Relaxed structures from a DFT study of these cases:
- (cyclopentadienyl)tris(dimethylamido)hafnium adsorbed on a full inhibitor layer of hexafluoroacetylacetone (enol) (bound by Hhfac + OH* → C5HO2F6* + H2O; 2.5 per nm²) on amorphous HfO2 with 6.7 OH per nm²
- the reaction [C5HF6O2]* + HfCp(NMe2)3 → NMe2* + [C5HF6O2]Hf(C5H5)(NMe2)2* (HfCp(NMe2)3 = (cyclopentadienyl)tris(dimethylamido)hafnium) at a full inhibitor layer of hexafluoroacetylacetone (enol) (bound by Hhfac + OH* → C5HO2F6* + H2O; 2.5 per nm²) on amorphous HfO2 with 6.7 OH per nm²
- the reaction O-H* + HfCp(NMe2)3 → O-Hf(C5H5)(NMe2)2* + HNMe2 (HfCp(NMe2)3 = (cyclopentadienyl)tris(dimethylamido)hafnium) at a full inhibitor layer of hexafluoroacetylacetone (enol) (bound by Hhfac + OH* → C5HO2F6* + H2O; 2.5 per nm²) on amorphous HfO2 with 6.7 OH per nm²
- (cyclopentadienyl)tris(dimethylamido)hafnium adsorbed on a full inhibitor layer of hexafluoroacetylacetone (enol) (bound by Hhfac + OH* → C5HO2F6* + H2O; 2.5 per nm²), less one molecule per cell, on amorphous HfO2 with 6.7 OH per nm²
- the reaction O-H* + HfCp(NMe2)3 → O-Hf(C5H5)(NMe2)2* + HNMe2 (HfCp(NMe2)3 = (cyclopentadienyl)tris(dimethylamido)hafnium) at a full inhibitor layer of hexafluoroacetylacetone (enol) (bound by Hhfac + OH* → C5HO2F6* + H2O; 2.5 per nm²), less one molecule per cell, on amorphous HfO2 with 6.7 OH per nm²
- the reaction [C5HF6O2]* + HfCp(NMe2)3 → NMe2* + [C5HF6O2]Hf(C5H5)(NMe2)2* (HfCp(NMe2)3 = (cyclopentadienyl)tris(dimethylamido)hafnium) at a full inhibitor layer of hexafluoroacetylacetone (enol) (bound by Hhfac + OH* → C5HO2F6* + H2O; 2.5 per nm²), less one molecule per cell, on amorphous HfO2 with 6.7 OH per nm²

They can include metastable forms and reference structures, such as a clean host or a free molecule. Learned potentials proposed many of the starting structures, and made any amorphous part.

A slab (C19F12H30Hf29N2O65), relaxed in r2SCAN+rVV10 with the first 49 atoms held:
157
Lattice="11.0452 0 0 -0.3012 10.8186 0 0 0 32.5" pbc="T T F"
H 3.936 6.808 6
O 4.147 7.473 6.655
H 0.503 1.544 7.021
H 2.618 3.776 7.005
O 1.034 0.885 7.479
O 1.971 3.436 7.627
H 6.892 8.544 7.691
O 1.544 9.102 7.869
O 9.528 8.735 8.066
Hf 3.057 7.979 8.209
H 4.377 10.627 8.22
O 2.018 6.307 8.3
O 4.565 9.685 8.312
O 6.901 8.257 8.61
Hf -0.088 9.996 8.559
O 10.165 4.413 8.75
Hf 2.333 1.742 8.914
O 4.261 1.958 8.916
Hf 1.026 4.792 8.981
H 6.879 6.044 8.958
O 9.872 0.572 9.287
O 6.962 5.309 9.578
O 7.571 2.533 9.751
Hf 8.725 8.243 9.782
O 1.72 0.124 9.932
Hf 5.617 9.168 10.042
O 1.548 3.061 10.13
Hf 8.717 4.309 10.109
O 3.958 7.954 10.117
Hf 5.618 2.347 10.356
O 9.403 6.454 10.389
O 10.53 9.066 10.431
O 5.564 0.263 10.567
Hf 8.797 1.012 10.78
O 7.66 9.826 10.836
O 0.983 5.385 10.872
O 5.046 4.194 10.951
O 6.887 7.56 10.973
O 9.74 2.813 11.216
Hf 6.206 5.764 11.69
O 1.466 8.172 11.661
Hf 0.733 10.249 11.7
Hf -0.152 6.857 11.828
Hf 0.517 3.438 11.92
O 7.726 4.499 11.956
O 4.279 2.079 12.061
O 6.846 1.814 12.203
Hf 3.387 7.977 12.179
O 5.192 9.052 12.168
O 9.963 0.198 12.258
O 1.003 1.512 12.364
O 4.167 6.139 12.368
Hf 5.194 0.318 12.622
O 10.286 5.037 12.599
O 2.762 10.179 12.558
Hf 4.054 3.946 12.813
O 9.4 8.12 12.775
Hf 7.376 8.664 12.771
O 2.069 4.116 13.239
O 6.826 6.844 13.481
O 6.694 10.46 13.495
Hf 7.412 3.204 13.624
O 5.782 4.366 13.595
O 0.398 9.93 13.711
O 0.382 6.87 13.906
Hf 10.73 1.071 13.988
O -0.046 3.146 14.217
O 8.811 1.759 14.292
O 3.029 8.112 14.254
O 4.419 0.125 14.506
Hf 10.254 5.138 14.576
O 3.832 2.837 14.711
Hf 10.089 8.615 14.723
Hf 2.209 10.092 14.709
O 8.309 4.713 14.802
O 7.927 8.772 14.873
O 1.537 1.22 15.074
O 6.469 1.943 15.068
Hf 1.888 3.282 15.109
H 4.91 8.021 15.124
Hf 7.85 0.163 15.158
Hf 1.876 6.847 15.378
O 9.585 10.547 15.406
Hf 7.419 6.614 15.464
O 3.393 5.443 15.612
O 9.493 6.824 15.587
O 0.846 4.998 15.813
O 5.466 7.675 15.841
O 0.921 8.667 15.793
Hf 4.75 1.491 15.908
O 6.042 10.754 16.581
O 6.342 5.431 16.687
H 5.701 9.863 16.75
O 3.095 10.625 16.654
Hf 4.589 6.167 16.975
O 2.862 2.623 17.085
O 2.771 7.363 17.18
H 2.455 10.719 17.366
H -0.169 6.428 17.466
H 2.549 8.248 17.483
O 7.797 7.633 17.599
H 6.936 8.05 17.761
H 0.141 9.061 17.844
O 5.423 2.306 17.87
F 0.318 2.817 17.933
F 0.88 0.725 18.062
H 8.983 10.153 18.07
C 2.602 2.287 18.287
C -0.089 6.929 18.417
O 5.039 7.846 18.509
H 7.926 0.314 18.612
C 1.131 1.957 18.56
C 0.047 8.324 18.628
O 3.882 5.324 18.896
C 4.901 2.311 19
C 8.521 10.608 18.956
H 9.535 0.531 19.344
C 3.536 2.133 19.288
F 5.163 10.346 19.317
Hf 8.831 7.761 19.405
C 4.303 8.128 19.479
C 10.865 6.305 19.676
H 10.712 5.251 19.837
F 3.049 10.087 19.764
F 0.808 1.925 19.854
F 7.078 2.044 19.911
C 3.404 5.921 19.903
C 0.056 8.557 20.025
C 4.291 9.584 19.966
N 8.209 9.598 19.958
C 5.883 2.577 20.154
C 3.465 7.274 20.192
H 3.215 1.954 20.3
F 6.059 3.9 20.294
F 1.81 4.234 20.435
H 0.132 9.522 20.506
H 6.386 7.854 20.627
C -0.096 7.312 20.673
N 8.063 6.631 20.914
C 2.751 5.023 20.967
H 5.989 6.16 20.974
H 2.933 7.658 21.047
C 6.682 6.977 21.204
F 5.436 2.085 21.321
F 4.541 9.682 21.281
C 7.95 10.158 21.264
H 7.037 10.763 21.28
F 3.678 4.226 21.526
H 9.516 5.277 21.621
H 8.776 10.811 21.588
H -0.161 7.159 21.74
H 7.848 4.74 21.818
C 8.508 5.616 21.845
F 2.183 5.718 21.96
H 7.842 9.361 22.002
H 6.553 7.237 22.266
H 8.495 5.996 22.877

A slab (C10F12H14Hf28O65), relaxed in r2SCAN+rVV10 with the first 49 atoms held:
129
Lattice="11.0452 0 0 -0.3012 10.8186 0 0 0 30" pbc="T T F"
H 3.936 6.808 6
O 4.147 7.473 6.655
H 0.503 1.544 7.021
H 2.618 3.776 7.005
O 1.034 0.885 7.479
O 1.971 3.436 7.627
H 6.892 8.544 7.691
O 1.544 9.102 7.87
O 9.528 8.735 8.066
Hf 3.057 7.979 8.209
H 4.377 10.627 8.22
O 2.018 6.307 8.3
O 4.565 9.685 8.312
O 6.901 8.257 8.61
Hf -0.088 9.996 8.559
O 10.165 4.413 8.75
Hf 2.333 1.742 8.914
O 4.261 1.958 8.916
Hf 1.026 4.792 8.981
H 6.879 6.044 8.958
O 9.872 0.572 9.287
O 6.962 5.309 9.578
O 7.571 2.533 9.751
Hf 8.725 8.243 9.782
O 1.72 0.124 9.932
Hf 5.617 9.168 10.042
O 1.548 3.061 10.13
Hf 8.717 4.309 10.109
O 3.958 7.954 10.117
Hf 5.618 2.347 10.356
O 9.403 6.454 10.389
O 10.53 9.066 10.431
O 5.564 0.263 10.567
Hf 8.797 1.012 10.78
O 7.66 9.826 10.836
O 0.983 5.385 10.872
O 5.046 4.194 10.951
O 6.887 7.56 10.973
O 9.74 2.813 11.216
Hf 6.206 5.764 11.69
O 1.466 8.172 11.661
Hf 0.733 10.249 11.7
Hf -0.152 6.857 11.828
Hf 0.517 3.438 11.92
O 7.726 4.499 11.956
O 4.279 2.079 12.061
O 6.846 1.814 12.203
Hf 3.387 7.977 12.179
O 5.192 9.052 12.168
O 9.954 0.182 12.259
O 0.993 1.495 12.35
O 4.194 6.148 12.387
O 10.288 5.051 12.601
O 2.79 10.176 12.566
Hf 5.156 0.313 12.653
Hf 7.405 8.712 12.729
O 9.416 8.131 12.809
Hf 4.061 3.934 12.85
O 2.075 4.106 13.19
O 6.894 6.838 13.36
O 6.697 10.461 13.506
Hf 7.413 3.173 13.606
O 5.796 4.373 13.656
O 0.421 9.909 13.725
O 0.402 6.87 13.927
Hf 10.74 1.065 13.99
O -0.045 3.156 14.183
O 8.82 1.769 14.31
O 3.043 8.089 14.276
O 4.434 0.2 14.542
Hf 10.283 5.148 14.583
O 3.785 2.77 14.719
Hf 2.251 10.123 14.729
O 8.312 4.72 14.782
Hf 10.138 8.618 14.77
O 7.875 8.702 14.906
H 4.825 7.528 14.968
O 1.516 1.204 15.053
O 6.485 1.94 15.081
Hf 1.884 3.3 15.099
Hf 7.827 0.193 15.174
Hf 7.468 6.62 15.239
Hf 1.888 6.839 15.425
O 9.549 10.524 15.375
O 3.333 5.297 15.456
O 9.489 6.834 15.611
O 5.428 7.127 15.619
O 0.831 5.023 15.816
O 0.95 8.633 15.863
Hf 4.771 1.569 16.054
O 3.064 10.66 16.621
O 6.404 0.079 16.687
O 6.779 5.57 16.94
Hf 4.61 5.708 16.901
O 5.031 3.586 16.976
H 7.08 4.655 16.96
F 10.746 2.637 17.14
O 2.381 2.735 17.174
H 5.853 10.118 17.195
O 2.911 6.955 17.285
H 2.451 10.675 17.363
H 5.038 3.383 17.919
H 2.943 7.719 17.868
C 1.794 2.301 18.202
O 5.423 7.514 18.199
C 0.313 2.699 18.343
F 8.028 8.427 18.276
O 4.608 1.415 18.388
F 0.213 3.957 18.784
O 4.438 5.096 19.03
C 3.728 1.204 19.245
C 2.366 1.55 19.217
F 10.682 1.908 19.178
C 6.138 7.398 19.216
C 7.212 8.49 19.352
F 6.664 9.711 19.362
C 5.179 5.339 20.024
H 1.749 1.265 20.054
F 3.86 9.879 20.095
C 6.072 6.388 20.181
F 7.967 8.362 20.445
C 4.193 0.365 20.455
F 5.434 0.663 20.815
F 6.126 3.373 20.876
F 3.99 3.611 21.148
C 5.153 4.27 21.125
H 6.696 6.433 21.059
F 3.399 0.504 21.524
F 5.369 4.78 22.342

A slab (C21F12H37Hf29N3O65), relaxed in r2SCAN+rVV10 with the first 49 atoms held:
167
Lattice="11.0452 0 0 -0.3012 10.8186 0 0 0 32.5" pbc="T T F"
H 3.936 6.808 6
O 4.147 7.473 6.655
H 0.503 1.544 7.021
H 2.618 3.776 7.005
O 1.034 0.885 7.479
O 1.971 3.436 7.627
H 6.892 8.544 7.691
O 1.544 9.102 7.869
O 9.528 8.735 8.066
Hf 3.057 7.979 8.209
H 4.377 10.627 8.22
O 2.018 6.307 8.3
O 4.565 9.685 8.312
O 6.901 8.257 8.61
Hf -0.088 9.996 8.559
O 10.165 4.413 8.75
Hf 2.333 1.742 8.914
O 4.261 1.958 8.916
Hf 1.026 4.792 8.981
H 6.879 6.044 8.958
O 9.872 0.572 9.287
O 6.962 5.309 9.578
O 7.571 2.533 9.751
Hf 8.725 8.243 9.782
O 1.72 0.124 9.932
Hf 5.617 9.168 10.042
O 1.548 3.061 10.13
Hf 8.717 4.309 10.109
O 3.958 7.954 10.117
Hf 5.618 2.347 10.356
O 9.403 6.454 10.389
O 10.53 9.066 10.431
O 5.564 0.263 10.567
Hf 8.797 1.012 10.78
O 7.66 9.826 10.836
O 0.983 5.385 10.872
O 5.046 4.194 10.951
O 6.887 7.56 10.973
O 9.74 2.813 11.216
Hf 6.206 5.764 11.69
O 1.466 8.172 11.661
Hf 0.733 10.249 11.7
Hf -0.152 6.857 11.828
Hf 0.517 3.438 11.92
O 7.726 4.499 11.956
O 4.279 2.079 12.061
O 6.846 1.814 12.203
Hf 3.387 7.977 12.179
O 5.192 9.052 12.168
O 9.953 0.185 12.263
O 0.993 1.498 12.354
O 4.181 6.14 12.38
O 10.29 5.044 12.597
O 2.786 10.179 12.56
Hf 5.153 0.314 12.658
Hf 7.391 8.719 12.731
Hf 4.066 3.932 12.847
O 9.4 8.117 12.796
O 2.08 4.104 13.196
O 6.834 6.86 13.384
O 6.692 10.466 13.514
Hf 7.404 3.171 13.615
O 5.794 4.387 13.66
O 0.418 9.909 13.72
O 0.394 6.872 13.918
Hf 10.743 1.071 13.993
O -0.036 3.157 14.199
O 8.824 1.779 14.315
O 3.029 8.093 14.266
O 4.416 0.183 14.546
Hf 10.282 5.144 14.578
O 3.806 2.765 14.709
Hf 10.134 8.614 14.745
Hf 2.238 10.117 14.728
O 8.313 4.723 14.778
O 7.893 8.71 14.897
O 1.518 1.204 15.06
O 6.469 1.931 15.069
Hf 1.911 3.318 15.097
Hf 7.831 0.204 15.182
Hf 7.478 6.637 15.241
H 4.944 7.815 15.326
Hf 1.903 6.837 15.415
O 9.557 10.519 15.372
O 3.289 5.217 15.522
O 9.489 6.837 15.613
O 0.824 5.023 15.812
O 5.529 7.268 15.874
O 0.924 8.623 15.86
Hf 4.756 1.539 16.062
O 6.349 0.005 16.61
O 3.04 10.599 16.646
Hf 4.645 5.65 16.913
O 6.818 5.581 16.932
O 5.056 3.548 17.031
H 7.192 4.697 17.011
O 2.589 2.535 17.125
O 3.045 7.152 17.135
H 2.381 10.675 17.344
H 6.007 10.329 17.435
F -0.07 2.917 17.533
H 3.112 8.018 17.548
F 8.739 1.151 17.588
H 5.357 3.414 17.938
H 10.202 8.906 17.894
F 9.655 5.386 18.214
F 0.198 6.874 18.153
F 10.638 0.399 18.349
C 2.106 2.34 18.271
O 4.836 1.284 18.361
C 0.813 3.119 18.526
F 1.126 4.418 18.543
C 9.299 8.734 18.467
C 9.318 0.424 18.582
H 5.68 7.42 18.558
C 8.401 9.822 18.712
C 10.194 6.444 18.846
N 4.573 5.66 18.995
C 9.143 7.523 19.078
O 7.235 9.767 19.067
C 4.017 1.208 19.295
C 2.677 1.625 19.317
C 5.052 6.982 19.345
H 4.229 7.687 19.551
F 9.107 1.098 19.716
F 0.215 2.825 19.686
H 3.282 4.192 19.735
H 8.507 4.07 19.917
O 8.233 7.193 19.922
C 3.599 5.211 19.955
H 2.701 5.853 19.978
F 10.647 6 20.042
H 2.116 1.526 20.233
H 5.688 6.977 20.244
F 4.563 10.11 20.374
C 4.604 0.591 20.58
H 5.971 4.533 20.573
F 5.743 1.199 20.917
C 8.135 4.194 20.922
H 4.005 5.204 20.979
C 6.785 4.431 21.281
H -0.07 8.367 21.532
F 3.767 0.671 21.632
H 9.28 8.871 21.582
Hf 7.975 6.523 21.855
H 9.98 4.046 22.143
C 8.91 4.18 22.099
C 10.086 8.42 22.178
H 4.841 6.606 22.328
H 4.594 8.349 22.36
C 6.728 4.556 22.691
N 9.718 7.102 22.678
N 6.581 7.733 22.726
H 0.646 6.37 22.816
C 5.149 7.523 22.826
H 6.454 9.838 22.896
H 10.302 9.119 22.998
C 8.044 4.415 23.196
H 5.844 4.743 23.282
C 10.8 6.528 23.441
C 6.918 8.978 23.4
H 7.994 9.143 23.427
H 10.508 5.571 23.869
H 4.831 7.465 23.878
H 8.33 4.474 24.235
H 0.048 7.191 24.266
H 6.56 8.972 24.44

A slab (C21F12H37Hf29N3O65), relaxed in r2SCAN+rVV10 with the first 49 atoms held:
167
Lattice="11.0452 0 0 -0.3012 10.8186 0 0 0 32.5" pbc="T T F"
H 3.936 6.808 6
O 4.147 7.473 6.655
H 0.503 1.544 7.021
H 2.618 3.776 7.005
O 1.034 0.885 7.479
O 1.971 3.436 7.627
H 6.892 8.544 7.691
O 1.544 9.102 7.869
O 9.528 8.735 8.066
Hf 3.057 7.979 8.209
H 4.377 10.627 8.22
O 2.018 6.307 8.3
O 4.565 9.685 8.312
O 6.901 8.257 8.61
Hf -0.088 9.996 8.559
O 10.165 4.413 8.75
Hf 2.333 1.742 8.914
O 4.261 1.958 8.916
Hf 1.026 4.792 8.981
H 6.879 6.044 8.958
O 9.872 0.572 9.287
O 6.962 5.309 9.578
O 7.571 2.533 9.751
Hf 8.725 8.243 9.782
O 1.72 0.124 9.932
Hf 5.617 9.168 10.042
O 1.548 3.061 10.13
Hf 8.717 4.309 10.109
O 3.958 7.954 10.117
Hf 5.618 2.347 10.356
O 9.403 6.454 10.389
O 10.53 9.066 10.431
O 5.564 0.263 10.567
Hf 8.797 1.012 10.78
O 7.66 9.826 10.836
O 0.983 5.385 10.872
O 5.046 4.194 10.951
O 6.887 7.56 10.973
O 9.74 2.813 11.216
Hf 6.206 5.764 11.69
O 1.466 8.172 11.661
Hf 0.733 10.249 11.7
Hf -0.152 6.857 11.828
Hf 0.517 3.438 11.92
O 7.726 4.499 11.956
O 4.279 2.079 12.061
O 6.846 1.814 12.203
Hf 3.387 7.977 12.179
O 5.192 9.052 12.168
O 9.957 0.184 12.254
O 0.994 1.499 12.354
O 4.184 6.137 12.378
O 10.289 5.045 12.596
O 2.79 10.184 12.558
Hf 5.15 0.31 12.654
Hf 7.388 8.719 12.735
O 9.395 8.119 12.799
Hf 4.064 3.933 12.852
O 2.079 4.095 13.188
O 6.822 6.859 13.393
O 6.697 10.469 13.519
Hf 7.41 3.164 13.617
O 5.793 4.366 13.675
O 0.421 9.91 13.711
O 0.39 6.876 13.91
Hf 10.743 1.068 13.987
O -0.045 3.157 14.202
O 8.821 1.764 14.309
O 3.05 8.102 14.258
O 4.437 0.17 14.548
Hf 10.278 5.147 14.575
O 3.799 2.745 14.736
Hf 10.141 8.61 14.743
Hf 2.238 10.118 14.722
O 8.311 4.718 14.771
O 7.879 8.71 14.907
O 1.514 1.205 15.062
O 6.5 1.926 15.128
Hf 1.897 3.311 15.1
Hf 7.839 0.19 15.193
Hf 7.466 6.631 15.247
O 9.566 10.507 15.35
O 3.31 5.248 15.446
Hf 1.914 6.835 15.386
H 4.952 7.814 15.369
O 9.476 6.835 15.606
O 0.828 5.036 15.793
O 0.953 8.634 15.827
O 5.537 7.291 15.94
Hf 4.765 1.529 16.069
O 3.047 10.629 16.633
O 6.066 10.8 16.67
H 7.12 4.593 16.888
O 6.775 5.492 16.879
Hf 4.623 5.611 16.905
O 5.028 3.507 17.047
H 5.749 9.969 17.039
O 3.023 7.095 17.134
O 2.366 2.756 17.177
H 2.415 10.718 17.352
F 8.917 0.996 17.553
H 3.074 7.917 17.628
F 10.803 3.313 17.828
H 5.145 3.318 17.985
F 10.833 7.579 18.09
H 9.534 9.527 18.094
O 4.595 1.307 18.389
C 1.999 2.777 18.381
F 1.06 4.917 18.512
F 9.523 5.939 18.649
C 0.753 3.627 18.672
C 8.527 0.922 18.861
C 8.833 9.281 18.881
F 7.501 1.747 19.018
N 4.457 5.629 18.981
C 10.052 7.106 19.055
H 6.348 4.682 19.165
H 2.618 6.586 19.345
C 7.917 10.292 19.341
C 3.828 1.448 19.362
C 2.611 2.139 19.448
C 8.951 8.065 19.497
F 9.559 1.399 19.581
C 5.497 4.999 19.772
F 0.292 3.477 19.923
C 3.456 6.153 19.884
F 10.851 6.835 20.118
O 7.015 10.164 20.142
H 5.118 4.118 20.326
H 2.128 2.192 20.41
F 4.247 10.277 20.393
H 8.719 4.293 20.524
H 3.052 5.363 20.542
H 5.891 5.695 20.531
H 3.884 6.923 20.545
O 8.262 7.606 20.481
C 4.315 0.75 20.649
F 5.44 1.317 21.097
C 8.724 4.504 21.583
F 3.415 0.802 21.651
H 4.964 8.34 21.829
H 10.795 5.254 21.92
H 6.588 8.949 22.091
H 6.669 3.952 22.217
C 9.822 5.018 22.322
Hf 8.114 6.823 22.378
C 7.649 4.321 22.477
H -0.162 7.769 22.47
C 5.778 8.378 22.561
H 4.277 6.208 22.813
N 6.205 7.036 22.947
H 10.766 9.446 22.997
C 10.503 8.414 23.267
N 9.07 8.266 23.43
H 5.43 8.952 23.432
C 5.113 6.288 23.52
C 9.421 5.151 23.671
C 8.073 4.733 23.765
H 5.425 5.281 23.791
H 0.004 8.165 24.19
H 8.755 10.178 24.262
H 4.729 6.783 24.423
H 10.029 5.525 24.48
C 8.57 9.118 24.487
H 7.497 8.98 24.619
H 7.477 4.731 24.665
H 9.062 8.897 25.446

A slab (C10F12H14Hf28O65), relaxed in r2SCAN+rVV10 with the first 49 atoms held:
129
Lattice="11.0452 0 0 -0.3012 10.8186 0 0 0 30" pbc="T T F"
H 3.936 6.808 6
O 4.147 7.473 6.655
H 0.503 1.544 7.021
H 2.618 3.776 7.005
O 1.034 0.885 7.479
O 1.971 3.436 7.627
H 6.892 8.544 7.691
O 1.544 9.102 7.87
O 9.528 8.735 8.066
Hf 3.057 7.979 8.209
H 4.377 10.627 8.22
O 2.018 6.307 8.3
O 4.565 9.685 8.312
O 6.901 8.257 8.61
Hf -0.088 9.996 8.559
O 10.165 4.413 8.75
Hf 2.333 1.742 8.914
O 4.261 1.958 8.916
Hf 1.026 4.792 8.981
H 6.879 6.044 8.958
O 9.872 0.572 9.287
O 6.962 5.309 9.578
O 7.571 2.533 9.751
Hf 8.725 8.243 9.782
O 1.72 0.124 9.932
Hf 5.617 9.168 10.042
O 1.548 3.061 10.13
Hf 8.717 4.309 10.109
O 3.958 7.954 10.117
Hf 5.618 2.347 10.356
O 9.403 6.454 10.389
O 10.53 9.066 10.431
O 5.564 0.263 10.567
Hf 8.797 1.012 10.78
O 7.66 9.826 10.836
O 0.983 5.385 10.872
O 5.046 4.194 10.951
O 6.887 7.56 10.973
O 9.74 2.813 11.216
Hf 6.206 5.764 11.69
O 1.466 8.172 11.661
Hf 0.733 10.249 11.7
Hf -0.152 6.857 11.828
Hf 0.517 3.438 11.92
O 7.726 4.499 11.956
O 4.279 2.079 12.061
O 6.846 1.814 12.203
Hf 3.387 7.977 12.179
O 5.192 9.052 12.168
O 9.891 0.133 12.28
O 0.929 1.436 12.314
O 4.221 6.138 12.277
O 2.803 10.157 12.547
O 10.304 5.032 12.589
Hf 5.146 0.31 12.655
Hf 4.015 4.02 12.8
O 9.449 8.104 12.814
Hf 7.408 8.693 12.763
O 2.095 3.719 13.131
O 6.921 6.825 13.401
O 6.655 10.445 13.555
Hf 7.414 3.121 13.65
O 0.433 9.878 13.715
O 5.721 4.357 13.862
O 0.513 6.786 13.884
Hf 10.702 1.025 13.956
O 10.957 3.104 14.177
O 8.791 1.736 14.292
O 3.115 8.125 14.275
O 4.339 0.333 14.524
O 3.262 5.365 14.546
Hf 10.331 5.108 14.565
O 8.374 4.68 14.733
Hf 2.26 10.056 14.71
Hf 10.172 8.605 14.756
O 7.928 8.71 14.89
O 1.502 1.157 15.019
O 3.868 2.974 15.048
Hf 1.833 3.151 15.105
H 4.907 7.455 15.067
Hf 7.84 0.152 15.213
O 6.485 1.943 15.168
Hf 7.531 6.597 15.361
Hf 1.983 6.75 15.354
O 9.583 10.505 15.367
O 9.59 6.803 15.525
O 5.447 6.866 15.615
O 0.925 4.91 15.777
Hf 4.737 4.857 15.82
O 1.029 8.549 15.822
Hf 4.786 1.378 16.217
H 7.24 4.291 16.644
O 6.685 5.075 16.588
O 3.05 10.53 16.606
O 6.007 10.717 16.573
O 3.258 6.001 16.965
O 2.436 2.447 17.18
O 4.936 3.323 17.249
O 7.731 7.364 17.442
H 6.109 10.29 17.449
H 2.54 10.392 17.408
F 8.744 1.165 17.572
F -0.083 3.052 17.733
F 9.413 5.319 17.795
H 3.477 6.424 17.8
H 5.523 3.447 18
F -0.033 6.782 18.054
C 8.768 7.616 18.107
O 4.758 1.024 18.413
C 2.094 2.425 18.392
C 9.752 6.465 18.405
C 9.154 8.842 18.624
C 9.17 0.52 18.722
F 10.507 0.524 18.69
C 0.824 3.223 18.713
C 8.255 9.924 18.728
F 1.135 4.524 18.775
O 7.027 9.876 18.792
H 10.178 8.967 18.946
C 4.01 1.205 19.396
C 2.756 1.826 19.46
F 8.765 1.274 19.737
F 9.766 6.209 19.726
F 0.252 2.887 19.87
H 2.281 1.884 20.426
F 4.354 10.111 20.605
C 4.596 0.627 20.7
F 5.833 1.092 20.894
F 3.866 0.929 21.784
